Relaxed structures: P4/mmm Ba2Nb5O9(001) on I4/m Ga2Te5(121)

8 cells of Ba2Nb5O9(001) on 2 of Ga2Te5(121), with [1-10] along [11-3]; the film is strained by +0.5% and −0.7% in the plane and +0.2% along its normal. The learned potential PET-MAD placed the film on the substrate, for up to three pairs of terminations. DFT then relaxed up to 6 Å on each side of the interface, with the rest of the substrate held and the rest of the film rigid, and the same atoms of each slab alone.

The interface (16 Ba, 28 Ga, 40 Nb, 72 O and 70 Te atoms), relaxed in r2SCAN+rVV10:
226
Lattice="-5.329 10.4716 0 -7.9221 -10.4716 0 0 0 48" pbc="T T F"
Te -10.436 -4.457 7.382
Te -3.811 -4.457 7.382
Te -10.438 0.033 7.81
Te -3.813 0.033 7.81
Te -6.548 -7.051 7.946
Te -5.251 3.421 7.946
Ga -8.055 -5.007 8.091
Te -7.57 1.814 8.134
Te -0.945 1.814 8.134
Ga -6.758 5.465 8.091
Te -6.985 -2.65 8.471
Te -5.689 7.822 8.471
Ga -9.644 -2.304 8.626
Ga -3.019 -2.304 8.626
Ga -11.157 0.232 10.281
Ga -4.531 0.232 10.281
Te -7.208 0.561 10.601
Te -0.582 0.561 10.601
Te -8.649 -5.486 11.039
Te -7.353 4.985 11.039
Te -6.143 -3.668 11.199
Te -10.28 -2.064 11.242
Te -3.654 -2.064 11.242
Te -4.846 6.803 11.199
Te -10.415 2.398 11.627
Te -3.79 2.398 11.627
Ga -7.682 -7.737 11.947
Ga -6.386 2.735 11.947
Ga -9.459 -5.269 13.536
Ga -8.162 5.203 13.536
Te -5.444 -4.958 13.838
Te -4.148 5.513 13.838
Te -12.196 -0.514 14.201
Te -5.571 -0.514 14.201
Te -9.698 1.201 14.33
Te -3.073 1.201 14.33
Te -8.497 -7.556 14.459
Te -7.2 2.916 14.459
Te -8.624 -3.112 14.823
Te -7.327 7.36 14.823
Ga -11.235 -2.801 15.125
Ga -4.609 -2.801 15.125
Ga -13.011 -0.333 16.713
Ga -6.386 -0.333 16.713
Te -8.997 -0.023 17.015
Te -2.371 -0.023 17.015
Te -9.123 4.421 17.379
Te -2.498 4.421 17.379
Te -7.922 -4.335 17.508
Te -6.626 6.136 17.508
Te -5.424 -2.62 17.637
Te -4.128 7.852 17.637
Te -6.847 -8.648 18
Te -5.551 1.824 18
Ga -8.162 2.135 18.302
Ga -1.536 2.135 18.302
Ga -4.609 -5.869 19.891
Ga -3.313 4.602 19.891
Te -7.221 -5.559 20.193
Te -5.924 4.913 20.193
Te -7.347 -1.115 20.556
Te -6.051 9.357 20.556
Te -11.475 0.6 20.685
Te -4.849 0.6 20.685
Te -8.977 2.316 20.814
Te -2.351 2.316 20.814
Te -10.4 -3.712 21.177
Te -3.774 -3.712 21.177
Ga -6.386 -3.401 21.479
Ga -5.089 7.07 21.479
Ga -8.133 -0.688 23.066
Ga -1.5 -0.686 23.072
Te -10.736 -0.525 23.458
Te -4.105 -0.516 23.46
Te -9.786 -4.93 23.719
Te -8.517 5.527 23.679
Te -5.583 -6.618 23.771
Te -4.274 3.878 23.797
Te -7.289 -3.065 23.922
Te -5.995 7.403 23.929
Te -8.516 -8.993 24.121
Te -7.232 1.482 24.103
Ga -9.739 1.614 24.676
Ga -3.102 1.635 24.657
Ga -6.012 -6.324 26.397
Ga -4.76 4.12 26.419
Te -8.632 -6.014 26.734
Ga -7.576 -3.618 26.692
Te -7.367 4.462 26.712
Ga -6.302 6.855 26.679
Te -5.073 -3.974 27.185
Te -3.805 1.825 27.241
Te -8.865 -1.497 27.256
Te -2.156 -1.418 27.267
Te -10.281 1.916 27.282
Te -3.824 6.434 27.3
Te -12.938 -0.072 27.447
Te -6.412 -0.028 27.447
Ba -4.369 -0.728 30.215
Ba -8.377 0.651 30.227
Ba -7.105 -8.535 30.276
Ba -9.653 -3.25 30.328
Ba -5.694 8.474 30.286
Ba -3.106 3.306 30.353
Ba -7.099 4.581 30.37
O -8.381 -5.902 30.539
Ba -5.739 -4.615 30.492
O -3.065 -3.35 30.542
O -10.918 -0.713 30.537
O -1.856 0.716 30.528
O -5.74 2.133 30.539
O -9.761 3.318 30.538
O -7.097 -2.147 30.552
O -4.574 5.754 30.58
Nb -8.375 -5.908 32.433
O -10.381 -5.247 32.436
Nb -3.068 -3.278 32.422
O -11.697 -2.648 32.416
O -5.057 -2.621 32.437
Nb -7.066 -1.95 32.412
O -2.412 -1.327 32.426
Nb -11.037 -0.655 32.399
O -13.028 -0.008 32.369
O -6.407 -0.015 32.357
Nb -1.776 0.636 32.395
O -10.396 1.299 32.441
O -3.783 1.296 32.449
Nb -5.727 1.951 32.405
O -7.761 2.605 32.434
Nb -9.72 3.234 32.419
Nb -4.433 5.878 32.443
O -9.044 -7.864 32.45
O -6.409 -6.56 32.471
O -7.733 -3.962 32.505
O -9.026 -1.321 32.468
O -9.069 5.218 32.48
O -6.432 6.528 32.498
O -5.083 3.905 32.553
O -8.405 -5.921 34.439
O -3.093 -3.271 34.437
O -7.042 -1.968 34.428
O -11.052 -0.676 34.419
O -1.772 0.636 34.417
O -5.784 1.918 34.426
O -9.741 3.25 34.432
O -4.432 5.894 34.45
Ba -7.054 -8.522 34.508
Ba -5.729 -4.592 34.516
Ba -9.708 -3.282 34.51
Ba -4.418 -0.67 34.505
Ba -8.396 0.643 34.509
Ba -3.107 3.252 34.515
Ba -7.086 4.561 34.511
Ba -5.769 8.496 34.511
O -9.043 -7.87 36.441
O -6.397 -6.561 36.442
O -10.376 -5.252 36.442
O -7.728 -3.943 36.441
O -11.707 -2.634 36.441
O -5.082 -2.634 36.442
O -9.061 -1.325 36.442
O -2.435 -1.325 36.441
O -13.04 -0.016 36.442
O -6.414 -0.016 36.441
O -10.393 1.293 36.441
O -3.768 1.293 36.442
O -7.747 2.602 36.442
O -5.099 3.91 36.441
O -9.078 5.219 36.441
O -6.433 6.529 36.442
Nb -8.383 -5.906 36.55
Nb -3.09 -3.288 36.55
Nb -7.069 -1.979 36.55
Nb -11.048 -0.67 36.55
Nb -1.776 0.639 36.55
Nb -5.755 1.948 36.55
Nb -9.734 3.257 36.55
Nb -4.44 5.874 36.55
O -7.051 -8.526 38.503
O -5.737 -4.599 38.503
O -9.716 -3.291 38.503
O -4.422 -0.673 38.503
O -8.401 0.636 38.503
O -3.108 3.254 38.503
O -7.087 4.563 38.503
O -5.772 8.49 38.503
Nb -9.042 -7.875 38.61
Nb -6.395 -6.562 38.614
Nb -10.374 -5.253 38.614
Nb -7.728 -3.948 38.61
Nb -11.707 -2.639 38.61
Nb -5.08 -2.635 38.614
Nb -9.059 -1.326 38.614
Nb -2.434 -1.33 38.61
Nb -13.038 -0.017 38.614
Nb -6.413 -0.021 38.61
Nb -10.392 1.288 38.61
Nb -3.766 1.292 38.614
Nb -7.745 2.601 38.614
Nb -5.099 3.906 38.61
Nb -9.078 5.215 38.61
Nb -6.431 6.527 38.614
Nb -8.379 -5.901 40.55
Nb -3.086 -3.283 40.55
Nb -7.065 -1.974 40.55
Nb -11.043 -0.665 40.55
Nb -1.771 0.644 40.55
Nb -5.75 1.953 40.55
Nb -9.729 3.262 40.55
Nb -4.436 5.879 40.55
O -9.043 -7.868 40.671
O -6.396 -6.56 40.664
O -10.374 -5.251 40.664
O -7.728 -3.941 40.671
O -11.707 -2.632 40.671
O -5.081 -2.633 40.664
O -9.06 -1.324 40.664
O -2.435 -1.323 40.671
O -13.039 -0.015 40.664
O -6.414 -0.014 40.671
O -10.393 1.295 40.671
O -3.767 1.294 40.664
O -7.746 2.603 40.664
O -5.099 3.912 40.671
O -9.078 5.221 40.671
O -6.431 6.529 40.664

The strained slab of P4/mmm Ba2Nb5O9(001) alone (16 Ba, 40 Nb and 72 O atoms), relaxed in r2SCAN+rVV10:
128
Lattice="-5.329 10.4716 0 -7.9221 -10.4716 0 0 0 24" pbc="T T F"
O -8.384 -5.881 6.924
O -3.091 -3.263 6.924
O -7.07 -1.954 6.924
O -11.049 -0.645 6.924
O -1.776 0.664 6.924
O -5.755 1.973 6.924
O -9.734 3.282 6.924
O -4.441 5.9 6.924
Ba -7.053 -8.495 7.003
Ba -5.738 -4.568 7.003
Ba -9.717 -3.259 7.003
Ba -4.424 -0.642 7.003
Ba -8.403 0.667 7.003
Ba -3.109 3.285 7.003
Ba -7.088 4.594 7.003
Ba -5.774 8.521 7.003
O -9.042 -7.843 8.859
O -6.395 -6.533 8.857
Nb -8.385 -5.879 8.872
O -10.374 -5.224 8.857
O -7.728 -3.916 8.859
Nb -3.091 -3.261 8.872
O -11.707 -2.607 8.859
O -5.08 -2.606 8.857
Nb -7.07 -1.952 8.872
O -9.059 -1.297 8.857
O -2.434 -1.298 8.859
Nb -11.049 -0.643 8.872
O -13.038 0.011 8.857
O -6.413 0.011 8.859
Nb -1.777 0.666 8.872
O -10.392 1.32 8.859
O -3.766 1.32 8.857
Nb -5.756 1.975 8.872
O -7.745 2.629 8.857
Nb -9.735 3.284 8.872
O -5.099 3.938 8.859
O -9.078 5.247 8.859
Nb -4.441 5.902 8.872
O -6.431 6.556 8.857
O -8.384 -5.879 10.85
O -3.091 -3.261 10.85
O -7.07 -1.952 10.85
O -11.049 -0.643 10.85
O -1.776 0.666 10.85
O -5.755 1.975 10.85
O -9.734 3.284 10.85
O -4.441 5.902 10.85
Ba -7.052 -8.497 11.009
Ba -5.738 -4.571 11.009
Ba -9.717 -3.262 11.009
Ba -4.423 -0.644 11.009
Ba -8.402 0.665 11.009
Ba -3.109 3.283 11.009
Ba -7.088 4.592 11.009
Ba -5.773 8.519 11.009
O -9.042 -7.843 12.881
O -6.396 -6.534 12.882
O -10.375 -5.225 12.882
O -7.728 -3.916 12.881
O -11.707 -2.608 12.881
O -5.082 -2.607 12.882
O -9.061 -1.298 12.882
O -2.434 -1.299 12.881
O -13.04 0.011 12.882
O -6.413 0.01 12.881
O -10.392 1.319 12.881
O -3.768 1.319 12.882
O -7.747 2.628 12.882
O -5.099 3.937 12.881
O -9.078 5.246 12.881
O -6.432 6.555 12.882
Nb -8.383 -5.879 12.99
Nb -3.09 -3.262 12.99
Nb -7.069 -1.953 12.99
Nb -11.048 -0.644 12.99
Nb -1.775 0.665 12.99
Nb -5.754 1.974 12.99
Nb -9.733 3.283 12.99
Nb -4.44 5.901 12.99
O -7.051 -8.5 14.944
O -5.736 -4.573 14.944
O -9.715 -3.264 14.944
O -4.422 -0.646 14.944
O -8.401 0.663 14.944
O -3.107 3.281 14.944
O -7.086 4.59 14.944
O -5.772 8.517 14.944
Nb -9.042 -7.848 15.05
Nb -6.394 -6.535 15.055
Nb -10.373 -5.226 15.055
Nb -7.727 -3.921 15.05
Nb -11.706 -2.612 15.05
Nb -5.08 -2.608 15.055
Nb -9.059 -1.3 15.055
Nb -2.434 -1.303 15.05
Nb -13.038 0.009 15.055
Nb -6.413 0.006 15.05
Nb -10.392 1.314 15.05
Nb -3.766 1.318 15.055
Nb -7.745 2.627 15.055
Nb -5.098 3.932 15.05
Nb -9.077 5.241 15.05
Nb -6.43 6.554 15.055
Nb -8.379 -5.874 16.991
Nb -3.085 -3.256 16.991
Nb -7.064 -1.948 16.991
Nb -11.043 -0.639 16.991
Nb -1.771 0.67 16.991
Nb -5.75 1.979 16.991
Nb -9.729 3.288 16.991
Nb -4.435 5.906 16.991
O -9.042 -7.841 17.111
O -6.395 -6.533 17.105
O -10.374 -5.224 17.105
O -7.728 -3.915 17.111
O -11.707 -2.606 17.111
O -5.081 -2.606 17.105
O -9.06 -1.297 17.105
O -2.434 -1.297 17.111
O -13.039 0.011 17.105
O -6.413 0.012 17.111
O -10.392 1.321 17.111
O -3.766 1.32 17.105
O -7.745 2.629 17.105
O -5.099 3.939 17.111
O -9.078 5.248 17.111
O -6.431 6.556 17.105

The strained slab of P4/mmm Ba2Nb5O9(001) alone (16 Ba, 40 Nb and 72 O atoms), relaxed in r2SCAN+rVV10:
128
Lattice="-5.329 10.4716 0 -7.9221 -10.4716 0 0 0 24" pbc="T T F"
O -7.826 -8.348 6.93
O -9.158 -5.729 6.926
O -6.511 -4.42 6.93
O -10.49 -3.112 6.93
O -3.865 -3.111 6.926
O -7.843 -1.803 6.926
O -11.823 -0.493 6.926
O -5.197 -0.494 6.93
O -9.176 0.816 6.93
O -2.55 0.815 6.926
O -6.53 2.124 6.926
O -10.508 3.433 6.926
O -3.883 3.433 6.93
O -7.862 4.741 6.93
O -5.215 6.051 6.926
O -6.547 8.67 6.93
Nb -4.52 -5.073 7.026
Nb -8.499 -3.764 7.026
Nb -3.206 -1.146 7.026
Nb -7.185 0.163 7.026
Nb -11.164 1.472 7.026
Nb -1.891 2.781 7.026
Nb -5.87 4.09 7.027
Nb -4.556 8.017 7.026
Nb -7.827 -8.347 8.974
Nb -9.159 -5.732 8.977
Nb -6.509 -4.421 8.974
Nb -10.491 -3.111 8.974
Nb -3.866 -3.114 8.977
Nb -7.844 -1.802 8.977
Nb -11.823 -0.496 8.977
Nb -5.198 -0.493 8.974
Nb -9.173 0.815 8.974
Nb -2.55 0.816 8.977
Nb -6.53 2.121 8.977
Nb -10.508 3.434 8.977
Nb -3.88 3.433 8.974
Nb -7.863 4.743 8.974
Nb -5.215 6.052 8.977
Nb -6.544 8.668 8.974
O -7.168 -6.384 9.052
O -5.854 -2.457 9.052
O -9.833 -1.148 9.052
O -0.561 0.161 9.052
O -4.54 1.47 9.052
O -8.518 2.779 9.052
O -3.225 5.397 9.052
O -7.204 6.706 9.052
Nb -4.521 -5.075 11.008
Nb -8.5 -3.766 11.008
Nb -3.207 -1.148 11.008
Nb -7.186 0.161 11.008
Nb -11.165 1.47 11.008
Nb -1.893 2.779 11.008
Nb -5.872 4.088 11.008
Nb -4.557 8.014 11.008
O -7.825 -8.348 11.129
O -9.158 -5.73 11.126
O -6.511 -4.421 11.129
O -10.49 -3.112 11.129
O -3.864 -3.112 11.126
O -7.843 -1.803 11.126
O -11.822 -0.494 11.126
O -5.197 -0.494 11.129
O -9.176 0.815 11.129
O -2.55 0.815 11.126
O -6.529 2.124 11.126
O -10.508 3.433 11.126
O -3.882 3.433 11.129
O -7.861 4.742 11.129
O -5.214 6.051 11.126
O -6.547 8.669 11.129
Ba -7.167 -6.382 13.004
Ba -5.853 -2.455 13.004
Ba -9.832 -1.147 13.004
Ba -0.559 0.162 13.004
Ba -4.538 1.471 13.004
Ba -8.517 2.78 13.004
Ba -3.224 5.398 13.004
Ba -7.203 6.707 13.004
O -4.523 -5.077 13.153
O -8.502 -3.768 13.153
O -3.208 -1.15 13.153
O -7.187 0.159 13.153
O -11.166 1.468 13.153
O -1.894 2.777 13.153
O -5.873 4.086 13.153
O -4.559 8.013 13.153
O -7.825 -8.346 15.146
O -9.158 -5.732 15.143
Nb -4.522 -5.075 15.127
O -6.51 -4.42 15.146
Nb -8.501 -3.766 15.127
O -10.489 -3.111 15.146
O -3.865 -3.114 15.143
O -7.844 -1.805 15.143
Nb -3.207 -1.148 15.127
O -11.823 -0.496 15.143
O -5.196 -0.493 15.146
Nb -7.186 0.161 15.127
O -9.175 0.816 15.146
O -2.55 0.813 15.143
Nb -11.165 1.47 15.127
O -6.529 2.122 15.143
Nb -1.893 2.779 15.127
O -10.508 3.431 15.143
O -3.882 3.434 15.146
Nb -5.872 4.087 15.127
O -7.861 4.743 15.146
O -5.215 6.049 15.143
Nb -4.558 8.014 15.127
O -6.546 8.67 15.146
Ba -7.164 -6.38 16.977
Ba -5.849 -2.453 16.977
Ba -9.828 -1.144 16.977
Ba -0.556 0.165 16.977
Ba -4.535 1.474 16.977
Ba -8.514 2.783 16.977
Ba -3.221 5.401 16.977
Ba -7.2 6.709 16.977
O -4.526 -5.082 17.106
O -8.505 -3.773 17.106
O -3.211 -1.155 17.106
O -7.19 0.154 17.106
O -11.169 1.463 17.106
O -1.897 2.772 17.106
O -5.876 4.081 17.106
O -4.561 8.008 17.106
